Relaxed point defects in KY3S5 (Cmcm)

Each is one defect in a periodic cell, named by the atoms that it adds and removes. Nearby atoms may have rearranged, and its site needn't be the most stable one. Unless it was free, the lattice is the bulk crystal's, which may come from another functional.

S in place of one Y atom (K10S51Y29, charge -1), loosely relaxed in r2SCAN+rVV10:
90
Lattice="-9.9197 -6.5698 0 9.9197 -6.5698 0 0 0 17.1866" pbc="T T T"
Y 0.013 -13.043 0.084
S -2.066 -11.418 0.735
S 3.98 -4.761 0.703
S 2.079 -11.407 0.752
S -3.908 -4.839 0.789
S 0.017 -4.789 0.768
Y -1.995 -3.057 1.843
Y -3.944 -9.72 1.865
Y 3.854 -9.569 1.866
Y 2.025 -3.049 1.858
S 5.938 -7.93 2.248
S -5.888 -7.918 2.307
S 2.212 -7.632 2.277
S 0.014 -1.356 2.311
S -1.977 -7.962 2.452
S -0.153 -9.078 3.02
K 7.823 -6.498 4.176
K -7.984 -6.28 4.151
K 0.054 -6.213 4.231
S -0.369 -10.626 4.349
S 3.87 -10.518 4.296
K -4.005 -6.255 4.263
K 4.008 -6.294 4.308
S 5.997 -4 4.301
S -2.002 -3.93 4.284
S 2.043 -3.921 4.289
S -5.96 -7.828 6.24
S -0.017 -1.248 6.239
S 5.936 -7.86 6.281
S -1.997 -7.802 6.258
S 1.961 -7.834 6.266
Y -3.975 -9.57 6.643
Y 1.972 -2.987 6.648
Y 3.946 -9.587 6.657
Y -0.03 -9.495 6.745
Y -1.986 -3.012 6.659
S -1.994 -11.307 7.813
S 1.95 -11.308 7.781
S -3.979 -4.748 7.802
S -0.007 -4.742 7.809
S 3.961 -4.74 7.799
Y -0.017 -13.12 8.578
Y -5.972 -6.556 8.572
Y 5.941 -6.551 8.59
Y -2.007 -6.54 8.599
Y 1.989 -6.532 8.594
S -3.985 -8.357 9.358
S 3.954 -8.357 9.372
S -0.012 -8.349 9.377
S -1.994 -1.789 9.363
S 1.973 -1.789 9.355
Y -2.003 -10.105 10.53
Y 1.98 -10.11 10.522
Y -3.976 -3.533 10.517
Y -0.006 -3.528 10.523
Y 3.959 -3.53 10.521
S -0.011 -11.843 10.9
S -5.952 -5.278 10.893
S -1.984 -5.268 10.919
S 1.973 -5.27 10.922
S 5.933 -5.276 10.911
S -1.998 -9.207 12.896
S 2.004 -9.228 12.893
S -5.948 -9.124 12.865
K 3.96 -6.865 12.903
K -7.933 -6.801 12.901
K -3.935 -6.83 12.895
K 7.936 -6.819 12.903
S -3.943 -2.611 12.886
S 0.005 -2.573 12.878
K 0.011 -6.884 12.963
S -5.91 -5.309 14.831
S 5.944 -5.28 14.798
S 2.003 -5.243 14.814
S 0.009 -11.89 14.874
S -1.951 -5.299 14.877
Y 1.99 -10.163 15.324
Y -1.956 -10.147 15.324
Y -3.946 -3.582 15.279
Y 0.021 -3.528 15.272
Y 3.986 -3.545 15.251
S 0.018 -8.328 16.23
S 3.975 -8.417 16.333
S -3.915 -8.399 16.408
S -1.965 -1.824 16.375
S 1.996 -1.812 16.393
Y 1.974 -6.628 17.122
Y 5.96 -6.59 17.127
Y -1.897 -6.65 17.17
Y -5.929 -6.58 17.177

S in place of one Y atom (K10S51Y29, charge -3), relaxed in r2SCAN+rVV10:
90
Lattice="-9.9197 -6.5698 0 9.9197 -6.5698 0 0 0 17.1866" pbc="T T T"
Y -6.069 -6.57 0.024
S -0.813 -1.279 0.539
S 2.061 -11.255 0.823
S -2.037 -11.158 0.81
S -3.953 -4.769 0.764
S 0.014 -4.809 0.832
S 4.041 -4.818 0.809
Y 0.016 -9.65 1.816
Y 3.955 -9.58 1.83
Y 2.068 -3.07 1.84
Y -3.925 -9.567 1.866
Y -1.997 -3.118 1.982
S 5.976 -7.898 2.325
S -1.947 -7.829 2.328
S 1.985 -7.847 2.306
S -5.94 -7.86 2.361
S 0.069 -1.402 2.517
K 0.037 -6.339 4.233
K 3.999 -6.315 4.206
K 7.943 -6.269 4.206
K -7.893 -6.238 4.22
S 0.013 -10.502 4.289
K -3.965 -6.321 4.258
S 2.013 -3.982 4.297
S -5.902 -3.931 4.289
S 5.955 -3.948 4.306
S -1.953 -4.043 4.402
S -5.95 -7.855 6.255
S -1.974 -7.854 6.262
S 1.996 -7.844 6.26
S 5.973 -7.836 6.269
S 0.013 -1.266 6.256
Y 3.982 -9.582 6.642
Y 1.989 -3.025 6.641
Y -3.96 -9.593 6.656
Y 0.011 -9.591 6.652
Y -1.968 -3.005 6.693
S -1.977 -11.328 7.813
S 1.993 -11.324 7.799
S -3.966 -4.782 7.781
S 0.015 -4.755 7.82
S 3.976 -4.76 7.812
Y 0.012 -13.122 8.591
Y -5.956 -6.572 8.579
Y -1.966 -6.571 8.584
Y 1.989 -6.563 8.592
Y 5.958 -6.56 8.601
S 3.969 -8.374 9.343
S -3.963 -8.368 9.358
S 0.01 -8.372 9.361
S -1.969 -1.793 9.376
S 1.98 -1.806 9.36
Y -3.975 -3.575 10.455
Y 3.971 -3.535 10.536
Y -1.978 -10.094 10.558
Y 1.995 -10.095 10.571
Y 0.007 -3.537 10.573
S 0.005 -11.843 10.91
S -5.969 -5.31 10.897
S -1.98 -5.294 10.903
S 1.999 -5.291 10.918
S 5.954 -5.276 10.919
S 5.818 -9.217 12.759
S -5.945 -9.16 12.875
S -1.989 -9.111 12.876
S 1.98 -9.139 12.904
K 7.923 -6.871 12.91
K -3.97 -6.812 12.943
S 0.023 -2.668 12.927
K -8.001 -6.852 12.977
K 0.009 -6.767 13.003
K 3.957 -6.801 13.01
S -6.023 -5.363 14.838
S -0.032 -11.832 14.881
S 5.974 -5.254 14.874
S -1.953 -5.234 14.892
S 1.931 -5.194 14.899
Y -4.055 -3.603 15.19
Y -1.926 -10.159 15.302
Y 1.907 -10.216 15.324
Y 3.985 -3.557 15.309
Y -0.062 -3.301 15.515
S -2.301 -1.745 15.631
S 0.025 -8.35 16.382
S 3.977 -8.369 16.377
S -3.964 -8.324 16.397
S 2.175 -1.916 16.435
Y 2.068 -6.576 17.145
Y -1.982 -6.582 17.158
Y 6.317 -6.627 17.174

S in place of one Y atom (K10S51Y29, charge -2, atomic moments summing to 0.7 μB), loosely relaxed in r2SCAN+rVV10:
90
Lattice="-9.9197 -6.5698 0 9.9197 -6.5698 0 0 0 17.1866" pbc="T T T"
Y -6.079 -6.587 0.019
Y 6.264 -6.578 0
S -0.768 -1.062 0.373
S 2.069 -11.27 0.843
S -2.07 -11.139 0.842
S -3.964 -4.768 0.762
S 0.008 -4.757 0.795
S 4.046 -4.827 0.804
Y 0.015 -9.654 1.839
Y 3.949 -9.568 1.847
Y 2.092 -3.094 1.813
Y -3.94 -9.536 1.89
Y -2.03 -3.145 1.954
S 6.008 -7.898 2.309
S -1.943 -7.812 2.322
S 1.98 -7.84 2.305
S -0.01 -1.361 2.323
S -5.974 -7.848 2.362
K 3.985 -6.297 4.215
K 7.926 -6.259 4.233
K -7.917 -6.247 4.224
S -3.98 -10.5 4.319
S 0.007 -10.506 4.306
K -3.957 -6.317 4.273
K 0.035 -6.329 4.263
S -1.95 -3.997 4.349
S -5.898 -3.931 4.296
S 1.971 -3.932 4.273
S 0.006 -1.263 6.242
S -5.952 -7.836 6.272
S -1.97 -7.844 6.28
S 1.999 -7.841 6.269
S 5.967 -7.837 6.266
Y 1.992 -3.017 6.648
Y -3.962 -9.581 6.676
Y 0.014 -9.589 6.672
Y 3.977 -9.584 6.66
Y -1.974 -2.997 6.698
S -1.979 -11.324 7.819
S 1.997 -11.326 7.818
S -3.958 -4.76 7.817
S 0.009 -4.757 7.811
S 3.974 -4.76 7.809
Y 0.01 -13.119 8.587
Y -5.951 -6.562 8.604
Y -1.971 -6.569 8.605
Y 1.994 -6.565 8.6
Y 5.958 -6.558 8.601
S -3.963 -8.366 9.379
S 0.012 -8.365 9.378
S 3.978 -8.369 9.368
S -1.97 -1.795 9.373
S 1.982 -1.798 9.359
Y -3.961 -3.558 10.501
Y 0.014 -3.545 10.537
Y 3.97 -3.541 10.526
Y -1.978 -10.102 10.553
Y 1.994 -10.092 10.581
S 0.007 -11.85 10.908
S -5.946 -5.291 10.93
S -1.977 -5.288 10.924
S 1.994 -5.294 10.922
S 5.953 -5.285 10.923
S -5.95 -9.167 12.867
S -1.966 -9.165 12.894
S 1.982 -9.176 12.926
S 5.916 -9.175 12.852
K -3.947 -6.857 12.933
K -7.999 -6.847 12.93
K 7.962 -6.834 12.901
S 0.019 -2.646 12.889
K 0.018 -6.809 12.98
K 3.946 -6.82 12.983
S -6.036 -5.399 14.827
S 5.979 -5.294 14.863
S -1.951 -5.244 14.872
S 1.949 -5.213 14.888
S -0.034 -11.898 14.963
Y -4.099 -3.683 15.225
Y -1.928 -10.187 15.315
Y 1.902 -10.239 15.338
Y 4.016 -3.565 15.29
Y -0.004 -3.345 15.412
S -2.295 -1.811 15.725
S 0.018 -8.369 16.378
S 3.983 -8.389 16.384
S -3.964 -8.335 16.394
S 2.181 -1.942 16.421
Y -1.982 -6.588 17.142
Y 2.066 -6.602 17.134

K in place of one S atom (K11S49Y30, charge +1), loosely relaxed in r2SCAN+rVV10:
90
Lattice="-9.9197 -6.5698 0 9.9197 -6.5698 0 0 0 17.1866" pbc="T T T"
Y -5.941 -6.584 0.045
Y 5.941 -6.585 0.046
Y 0.001 -0.035 0.081
S 0.001 -4.763 0.742
S -1.978 -11.353 0.809
S 1.98 -11.353 0.81
S -3.963 -4.78 0.794
S 3.964 -4.78 0.794
Y -3.957 -9.599 1.941
Y 3.958 -9.599 1.942
Y -1.984 -3.057 1.93
Y 1.984 -3.056 1.93
Y 0 -9.596 1.966
S -5.955 -7.89 2.337
S -1.982 -7.856 2.318
S 1.982 -7.856 2.318
S 5.956 -7.89 2.338
S 0 -1.331 2.357
S 0 -10.533 4.341
K -7.921 -6.293 4.251
K -3.982 -6.307 4.295
K 0 -6.315 4.304
K 3.98 -6.308 4.295
K 7.921 -6.292 4.252
S -5.957 -3.96 4.315
S -1.989 -3.994 4.295
S 1.988 -3.993 4.295
S 5.955 -3.961 4.314
S -0.001 -1.305 6.12
S -5.986 -7.809 6.258
S -2.004 -7.813 6.264
S 2.004 -7.813 6.264
S 5.986 -7.809 6.257
Y -4.004 -9.537 6.667
Y -0.001 -9.512 6.707
Y 4.004 -9.537 6.669
Y -2.005 -3.063 6.675
Y 2.003 -3.062 6.675
S -3.983 -4.69 7.815
S 0 -4.691 7.811
S 3.982 -4.691 7.814
S -1.926 -11.273 7.902
S 1.925 -11.273 7.912
Y -0.001 -0.085 8.305
Y -5.985 -6.499 8.565
Y -1.958 -6.505 8.571
Y 1.957 -6.507 8.57
Y 5.984 -6.501 8.564
S -4.047 -8.263 9.371
S 0.001 -8.339 9.39
S 4.048 -8.262 9.371
S -1.926 -1.736 9.385
S 1.926 -1.737 9.386
Y -2.205 -9.831 10.324
Y 2.208 -9.831 10.328
Y -3.946 -3.537 10.463
Y 0 -3.501 10.494
Y 3.946 -3.538 10.463
S -1.974 -5.262 10.934
S 1.974 -5.261 10.934
S -6.042 -5.246 10.92
S 6.044 -5.246 10.917
K 0.005 -11.813 12.031
S -1.856 -9.383 12.841
S 1.858 -9.38 12.844
K 0 -6.892 12.842
S -5.77 -9.299 12.897
S 5.774 -9.296 12.897
K -3.9 -6.844 12.864
K 3.902 -6.842 12.864
S 0 -2.402 12.864
K -7.624 -7.055 13.168
K 7.628 -7.05 13.166
S -1.965 -5.284 14.84
S 1.965 -5.284 14.84
S 0 -11.9 14.937
S -5.936 -5.291 14.913
S 5.937 -5.291 14.913
Y 0 -3.531 15.219
Y -2.002 -10.13 15.325
Y 2.003 -10.13 15.326
Y -3.961 -3.576 15.308
Y 3.962 -3.577 15.309
S -3.964 -8.385 16.401
S 0 -8.391 16.394
S 3.964 -8.385 16.401
S -1.989 -1.805 16.393
S 1.989 -1.806 16.392
Y -1.977 -6.576 17.182
Y 1.977 -6.577 17.182

K in place of one S atom (K11S49Y30, charge +3), relaxed in r2SCAN+rVV10:
90
Lattice="-9.9197 -6.5698 0 9.9197 -6.5698 0 0 0 17.1866" pbc="T T T"
S 1.955 -11.351 0.74
S -1.954 -11.346 0.771
S -3.991 -4.784 0.804
S -0.007 -4.762 0.791
S 3.979 -4.78 0.812
Y 0.017 -9.465 1.155
Y -3.955 -9.616 1.889
Y 3.912 -9.627 1.911
Y -2.003 -3.02 1.872
Y 1.981 -3.01 1.883
S -1.858 -7.962 2.262
S 1.827 -7.964 2.289
S -5.907 -7.88 2.311
S 5.883 -7.893 2.299
S -0.012 -1.257 2.279
S -3.629 -10.59 4.296
S 3.622 -10.584 4.296
K -0.565 -9.95 4.298
K 7.835 -6.667 4.295
K -7.893 -6.575 4.295
K 3.971 -6.266 4.295
K -3.999 -6.233 4.296
K -0.002 -6.159 4.296
S -2.047 -3.873 4.295
S 2.05 -3.887 4.295
S -1.859 -7.961 6.331
S 1.825 -7.965 6.304
S -5.908 -7.88 6.281
S 5.881 -7.893 6.291
S -0.013 -1.257 6.312
Y -3.955 -9.616 6.703
Y 3.911 -9.627 6.681
Y -2.004 -3.02 6.719
Y 1.98 -3.011 6.707
Y 0.015 -9.465 7.44
S -1.955 -11.346 7.82
S -3.991 -4.785 7.788
S -0.009 -4.762 7.801
S 3.979 -4.781 7.78
S 1.953 -11.35 7.852
Y -5.95 -6.6 8.621
Y 5.936 -6.603 8.617
Y -2.034 -6.504 8.627
Y 2.023 -6.506 8.607
Y -0.005 -0.047 8.683
S -3.956 -8.389 9.367
S 3.937 -8.388 9.363
S -2.002 -1.814 9.394
S 1.991 -1.817 9.39
S 0.001 -8.229 9.679
Y -0.003 -3.553 10.523
Y -3.988 -3.537 10.528
Y 3.974 -3.543 10.527
Y -2.036 -10.127 10.613
Y 2.031 -10.13 10.62
S -5.946 -5.303 10.932
S -2.002 -5.263 10.929
S 1.991 -5.27 10.917
S 5.942 -5.301 10.924
S -0.007 -11.813 10.954
S -5.924 -9.169 12.889
S 5.913 -9.159 12.889
S -2 -9.053 12.89
S 1.996 -9.048 12.89
K -7.939 -6.875 12.889
K 7.931 -6.873 12.889
K -3.994 -6.791 12.889
K -0.001 -6.759 12.889
K 3.984 -6.783 12.889
S -0.002 -2.608 12.889
S -0.006 -11.814 14.823
S -5.946 -5.304 14.847
S -2.002 -5.265 14.851
S 1.992 -5.269 14.862
S 5.943 -5.301 14.853
Y -2.034 -10.127 15.167
Y 2.031 -10.13 15.16
Y -3.987 -3.537 15.25
Y -0.003 -3.553 15.254
Y 3.975 -3.544 15.251
S 0.001 -8.23 16.102
S -3.954 -8.39 16.412
S 3.938 -8.388 16.415
S -2.002 -1.813 16.384
S 1.992 -1.818 16.387
Y -0.004 -0.047 17.094
Y -5.949 -6.601 17.158
Y 5.936 -6.603 17.16
Y -2.033 -6.504 17.153
Y 2.025 -6.506 17.171

K in place of one S atom (K11S49Y30, charge -1), loosely relaxed in r2SCAN+rVV10:
90
Lattice="-9.9197 -6.5698 0 9.9197 -6.5698 0 0 0 17.1866" pbc="T T T"
Y -1.997 -6.525 0.056
Y 2.001 -6.525 0.056
S -1.978 -11.288 0.754
S 1.98 -11.28 0.756
S -3.978 -4.714 0.788
S 0.003 -4.716 0.791
S 3.976 -4.709 0.789
Y -3.961 -9.576 1.907
Y -0.002 -9.594 1.944
Y 3.965 -9.574 1.908
Y -1.984 -2.988 1.898
Y 1.983 -2.984 1.901
S -5.942 -7.82 2.31
S -1.976 -7.836 2.348
S 1.975 -7.839 2.347
S 5.946 -7.819 2.31
S -0.002 -1.241 2.309
S -0.001 -10.554 4.309
K -7.935 -6.318 4.306
K -3.965 -6.302 4.302
K -0.001 -6.288 4.319
K 3.966 -6.303 4.301
K 7.935 -6.317 4.305
S -5.954 -3.985 4.262
S -1.985 -3.952 4.268
S 1.985 -3.953 4.268
S 5.956 -3.987 4.261
S -5.946 -7.885 6.228
S -1.98 -7.905 6.195
S 1.979 -7.907 6.193
S 5.951 -7.885 6.23
S -0.002 -1.291 6.253
Y -3.953 -9.636 6.656
Y -0.003 -9.63 6.723
Y 3.954 -9.632 6.655
Y -1.975 -3.042 6.666
Y 1.975 -3.037 6.663
S 3.986 -4.764 7.749
S -1.998 -11.384 7.791
S 2.001 -11.38 7.784
S -3.992 -4.77 7.751
S 0.004 -4.8 7.762
Y 2.092 -6.552 8.426
Y -2.085 -6.546 8.426
Y -5.955 -6.641 8.556
Y 5.944 -6.636 8.555
Y 0.005 -0.038 8.591
S -3.97 -8.446 9.335
S 3.97 -8.449 9.342
S 1.98 -1.861 9.37
S -1.98 -1.847 9.367
Y -2.142 -10.271 10.427
Y 2.136 -10.274 10.427
Y -3.931 -3.563 10.455
Y -0.006 -3.587 10.454
Y 3.941 -3.566 10.456
S -0.002 -11.808 10.884
S -5.869 -5.388 10.906
S -1.964 -5.382 10.866
S 1.962 -5.377 10.861
S 5.873 -5.395 10.91
K 0 -7.687 11.045
S -1.975 -9.185 12.825
S 1.975 -9.186 12.824
S -5.939 -9.193 12.851
S 5.941 -9.195 12.851
K -7.942 -6.852 12.879
K 7.944 -6.855 12.879
K -3.949 -6.824 12.929
K 3.949 -6.825 12.928
S 0.001 -2.645 12.861
K 0 -6.863 13.672
S -0.002 -11.83 14.836
S -5.959 -5.255 14.844
S 5.962 -5.257 14.843
S -2.028 -5.197 14.937
S 2.027 -5.194 14.938
Y -1.985 -10.09 15.258
Y 1.984 -10.093 15.257
Y -4.001 -3.474 15.276
Y -0.002 -3.453 15.297
Y 4.007 -3.475 15.275
S 0.002 -8.354 16.424
S -3.951 -8.331 16.386
S 3.95 -8.336 16.384
S -1.994 -1.752 16.385
S 1.995 -1.76 16.382
Y 0.005 -13.096 17.177
Y -5.952 -6.523 17.183
Y 5.946 -6.522 17.182

K in place of one S atom (K11S49Y30, charge +2, atomic moments summing to 0.5 μB), loosely relaxed in r2SCAN+rVV10:
90
Lattice="-9.9197 -6.5698 0 9.9197 -6.5698 0 0 0 17.1866" pbc="T T T"
Y -5.937 -6.587 0.05
Y 5.939 -6.587 0.051
Y 0 -0.037 0.106
S -1.988 -11.352 0.808
S 1.99 -11.353 0.807
S -3.96 -4.782 0.809
S 0.001 -4.77 0.756
S 3.96 -4.783 0.808
Y -3.957 -9.593 1.923
Y 0.001 -9.592 1.924
Y 3.956 -9.593 1.923
Y -1.982 -3.056 1.931
Y 1.983 -3.056 1.931
S -5.957 -7.892 2.343
S -1.977 -7.857 2.311
S 1.978 -7.857 2.311
S 5.957 -7.893 2.343
S 0 -1.339 2.382
K -7.923 -6.28 4.234
K 7.923 -6.28 4.234
S 0 -10.536 4.305
K -3.975 -6.3 4.252
K 0 -6.303 4.258
K 3.974 -6.3 4.252
S -5.947 -3.964 4.301
S -1.985 -3.987 4.313
S 1.984 -3.986 4.313
S 5.945 -3.964 4.301
S -0.001 -1.277 6.174
S -5.974 -7.809 6.256
S -1.996 -7.796 6.259
S 1.996 -7.796 6.26
S 5.974 -7.809 6.255
Y -3.98 -9.526 6.63
Y 0 -9.51 6.638
Y 3.98 -9.527 6.63
Y -2.004 -3.009 6.649
Y 2.004 -3.009 6.649
S -1.961 -11.275 7.818
S 1.962 -11.274 7.822
S -3.989 -4.691 7.832
S 0 -4.68 7.826
S 3.989 -4.691 7.832
Y -0.001 -0.006 8.375
Y -5.979 -6.508 8.563
Y -1.98 -6.468 8.553
Y 1.979 -6.467 8.552
Y 5.979 -6.509 8.561
S -4.001 -8.281 9.37
S 0 -8.29 9.352
S 4.001 -8.28 9.369
S -1.939 -1.701 9.399
S 1.937 -1.701 9.398
Y -2.126 -9.909 10.323
Y 2.127 -9.907 10.323
Y -3.956 -3.54 10.504
Y 0 -3.474 10.536
Y 3.955 -3.54 10.503
S -6.04 -5.243 10.902
S -1.967 -5.238 10.926
S 1.966 -5.239 10.926
S 6.038 -5.242 10.9
K 0.005 -12.013 12.142
S -1.847 -9.426 12.815
S 1.849 -9.423 12.816
S -5.758 -9.305 12.911
S 5.761 -9.303 12.911
K -3.88 -6.868 12.888
K 0 -6.917 12.878
K 3.881 -6.868 12.888
S 0 -2.372 12.885
K -7.583 -7.058 13.208
K 7.585 -7.054 13.204
S -1.957 -5.28 14.839
S 1.958 -5.281 14.839
S -5.927 -5.291 14.92
S 5.927 -5.292 14.92
S 0.001 -11.903 14.981
Y 0 -3.528 15.244
Y -2 -10.14 15.321
Y 2.001 -10.139 15.321
Y -3.955 -3.584 15.331
Y 3.955 -3.584 15.331
S -3.962 -8.387 16.39
S -0.001 -8.385 16.376
S 3.963 -8.386 16.39
S -1.991 -1.811 16.41
S 1.991 -1.81 16.41
Y -1.98 -6.575 17.179
Y 1.98 -6.576 17.179

K in place of one Y atom (K11S50Y29, charge -2), relaxed in r2SCAN+rVV10:
90
Lattice="-9.9197 -6.5698 0 9.9197 -6.5698 0 0 0 17.1866" pbc="T T T"
Y 2.012 -6.569 0
Y 6.03 -6.573 0
S -2.101 -11.188 0.778
S 2.1 -11.187 0.779
S -3.985 -4.803 0.801
S -0.002 -4.807 0.795
S 3.99 -4.801 0.798
Y -0.001 -9.612 1.848
Y -3.974 -9.569 1.896
Y 3.975 -9.571 1.893
Y -1.96 -3.034 1.921
Y 1.959 -3.04 1.922
S -5.985 -7.855 2.333
S 5.982 -7.854 2.339
S -1.975 -7.844 2.327
S 1.977 -7.847 2.328
S 0.002 -1.471 2.522
K -7.953 -6.298 4.246
K 7.953 -6.298 4.246
S 0 -10.514 4.278
K -4.002 -6.336 4.26
K 0 -6.325 4.265
K 4.001 -6.334 4.262
S -5.954 -3.962 4.303
S -2.032 -4.043 4.331
S 2.031 -4.042 4.333
S 5.954 -3.961 4.305
S -5.963 -7.858 6.271
S -1.988 -7.858 6.269
S 1.988 -7.858 6.27
S 5.961 -7.857 6.271
S 0.001 -1.296 6.276
Y 0 -9.595 6.65
Y -3.975 -9.595 6.661
Y 3.974 -9.597 6.66
Y -1.983 -3.038 6.653
Y 1.982 -3.039 6.654
S -1.982 -11.334 7.804
S 1.981 -11.334 7.805
S -3.972 -4.77 7.823
S -0.001 -4.767 7.822
S 3.973 -4.77 7.821
Y -5.961 -6.572 8.592
Y -1.983 -6.572 8.592
Y 1.982 -6.57 8.592
Y 5.96 -6.571 8.593
Y -0.001 0 8.592
S -3.973 -8.372 9.364
S 0.001 -8.375 9.363
S 3.97 -8.373 9.361
S -1.981 -1.807 9.38
S 1.979 -1.808 9.38
Y -1.982 -10.103 10.53
Y 1.982 -10.104 10.532
Y -3.975 -3.544 10.525
Y -0.001 -3.548 10.536
Y 3.973 -3.546 10.523
S -0.001 -11.845 10.909
S -5.962 -5.284 10.913
S -1.99 -5.284 10.915
S 1.988 -5.283 10.915
S 5.962 -5.284 10.913
S -5.954 -9.184 12.882
S 5.954 -9.183 12.884
S -2.032 -9.102 12.853
S 2.033 -9.101 12.854
K -7.954 -6.847 12.936
K -4.002 -6.811 12.92
K 0 -6.82 12.916
K 4.003 -6.808 12.921
K 7.953 -6.846 12.935
S 0 -2.631 12.909
S -0.001 -11.672 14.661
S -5.982 -5.292 14.842
S 5.984 -5.293 14.847
S -1.977 -5.3 14.852
S 1.976 -5.299 14.853
Y -1.962 -10.108 15.264
Y 1.962 -10.11 15.264
Y -3.976 -3.577 15.293
Y 3.978 -3.579 15.29
Y 0 -3.535 15.34
S -3.99 -8.342 16.39
S 0.001 -8.34 16.394
S 3.988 -8.34 16.388
S -2.103 -1.957 16.408
S 2.105 -1.956 16.408
Y -6.028 -6.567 17.184
Y -2.012 -6.571 17.183
K 0 -0.002 17.184

Y in place of one S atom (K10S49Y31, charge +1), relaxed in r2SCAN+rVV10:
90
Lattice="-9.9197 -6.5698 0 9.9197 -6.5698 0 0 0 17.1866" pbc="T T T"
Y -2.01 -6.461 0.107
Y 2.009 -6.461 0.107
S -1.974 -11.214 0.683
S 1.975 -11.211 0.685
S -4.001 -4.666 0.78
S 0 -4.669 0.809
S 4 -4.664 0.778
Y 0 -9.555 1.941
Y -3.964 -9.535 1.928
Y 3.964 -9.534 1.928
Y -1.989 -2.922 1.918
Y 1.988 -2.921 1.919
S -5.932 -7.772 2.28
S 5.932 -7.771 2.28
S -0.001 -1.181 2.27
S -1.973 -7.819 2.366
S 1.972 -7.819 2.365
S -5.959 -4.002 4.247
S -1.992 -3.951 4.247
S 1.993 -3.952 4.247
S 5.959 -4.003 4.246
S -0.002 -10.612 4.26
K -7.924 -6.353 4.349
K 7.923 -6.353 4.348
K -3.963 -6.314 4.346
K 3.963 -6.316 4.346
K 0.001 -6.283 4.36
S -1.957 -7.993 6.205
S 1.959 -7.998 6.208
S -5.945 -7.929 6.243
S 5.947 -7.928 6.245
S 0 -1.328 6.278
Y -3.976 -9.703 6.66
Y -0.002 -9.746 6.659
Y 3.98 -9.702 6.66
Y -1.972 -3.086 6.665
Y 1.972 -3.088 6.665
S -1.987 -11.436 7.79
S 1.993 -11.434 7.79
S -0.001 -4.858 7.775
S -3.958 -4.846 7.786
S 3.961 -4.843 7.786
Y -2.071 -6.661 8.425
Y 2.074 -6.662 8.427
Y -5.955 -6.716 8.58
Y 5.953 -6.714 8.582
Y 0.001 -0.115 8.626
S -4.002 -8.515 9.336
S 4.003 -8.513 9.343
S -1.969 -1.935 9.386
S 1.975 -1.94 9.386
Y -2.136 -10.303 10.356
Y 2.136 -10.297 10.36
Y -3.932 -3.623 10.443
Y -0.001 -3.632 10.428
Y 3.937 -3.627 10.445
S 0.002 -11.815 10.896
S -1.858 -5.566 10.926
S 1.864 -5.565 10.918
S -5.889 -5.412 10.924
S 5.891 -5.417 10.927
Y 0.001 -7.591 11.182
S -1.798 -8.979 12.693
S 1.798 -8.976 12.697
S -5.894 -9.228 12.826
S 5.897 -9.231 12.827
K -7.952 -6.931 12.862
K 7.952 -6.932 12.86
S 0 -2.736 12.854
K -3.984 -6.799 12.968
K 3.985 -6.8 12.967
K -0.002 -6.686 13.848
S -0.002 -11.74 14.766
S -6.006 -5.172 14.807
S 6.007 -5.173 14.807
S -2.066 -5.117 14.995
S 2.064 -5.119 14.994
Y -1.968 -10.02 15.203
Y 1.965 -10.021 15.205
Y -4.033 -3.419 15.275
Y 0 -3.406 15.323
Y 4.033 -3.421 15.271
S -3.932 -8.252 16.351
S -0.002 -8.285 16.421
S 3.929 -8.254 16.351
S -1.992 -1.68 16.356
S 1.993 -1.683 16.355
Y 0.002 -13.026 17.137
Y -5.96 -6.462 17.158
Y 5.957 -6.462 17.158

Y in place of one S atom (K10S49Y31, charge +3), loosely relaxed in r2SCAN+rVV10:
90
Lattice="-9.9197 -6.5698 0 9.9197 -6.5698 0 0 0 17.1866" pbc="T T T"
Y -5.947 -6.608 0.022
Y 5.946 -6.609 0.023
Y -0.003 -0.112 0.117
S -1.972 -11.365 0.767
S 1.969 -11.367 0.767
S -3.971 -4.791 0.769
S -0.002 -4.77 0.754
S 3.97 -4.793 0.768
Y -3.976 -9.6 1.927
Y -0.001 -9.589 1.925
Y 3.972 -9.601 1.928
Y -2.001 -3.068 1.934
Y 1.999 -3.069 1.933
S -5.957 -7.884 2.325
S -1.988 -7.871 2.296
S 1.985 -7.871 2.296
S 5.952 -7.885 2.326
S -0.001 -1.352 2.374
S -0.001 -10.582 4.262
K -7.945 -6.335 4.277
K -3.954 -6.295 4.251
K -0.002 -6.289 4.252
K 3.948 -6.294 4.251
K 7.942 -6.333 4.277
S -5.968 -4.019 4.265
S -1.98 -3.958 4.316
S 1.974 -3.957 4.317
S 5.963 -4.018 4.264
S -5.962 -7.829 6.219
S -1.993 -7.836 6.222
S 1.991 -7.836 6.223
S 5.957 -7.83 6.217
S -0.002 -1.205 6.335
Y -3.992 -9.56 6.581
Y -0.002 -9.551 6.583
Y 3.988 -9.562 6.581
Y -1.98 -2.976 6.666
Y 1.975 -2.976 6.667
S -1.966 -11.324 7.731
S 1.963 -11.323 7.732
S -3.968 -4.715 7.793
S -0.002 -4.697 7.801
S 3.966 -4.715 7.792
Y -5.965 -6.53 8.51
Y -1.966 -6.505 8.513
Y 1.961 -6.503 8.513
Y 5.961 -6.531 8.508
Y -0.002 -13.109 8.632
S -4 -8.292 9.317
S -0.002 -8.34 9.332
S 3.996 -8.292 9.317
S -1.99 -1.745 9.425
S 1.985 -1.745 9.425
Y -2.144 -10.011 10.13
Y 2.141 -10.01 10.13
Y -3.96 -3.56 10.463
Y 3.955 -3.56 10.463
Y -0.002 -3.523 10.505
S -6.036 -5.261 10.857
S -1.982 -5.276 10.891
S 1.977 -5.277 10.892
S 6.031 -5.262 10.854
Y 0 -10.993 12.548
S -1.921 -9.399 12.811
S 1.917 -9.395 12.812
K -0.003 -6.852 12.843
K -3.929 -6.821 12.845
K 3.926 -6.822 12.844
S -5.723 -9.312 12.88
S 5.723 -9.312 12.881
K -7.651 -7.085 12.944
K 7.646 -7.081 12.942
S -0.003 -2.486 12.874
S -1.97 -5.312 14.824
S 1.967 -5.313 14.823
S -0.001 -11.936 14.918
S -5.966 -5.311 14.879
S 5.961 -5.311 14.88
Y -0.001 -3.561 15.235
Y -3.949 -3.598 15.287
Y 3.944 -3.598 15.287
Y -2.079 -10.132 15.445
Y 2.078 -10.13 15.446
S -3.966 -8.391 16.373
S -0.002 -8.408 16.355
S 3.964 -8.389 16.374
S -1.98 -1.826 16.385
S 1.976 -1.822 16.385
Y -1.972 -6.562 17.183
Y 1.968 -6.561 17.184
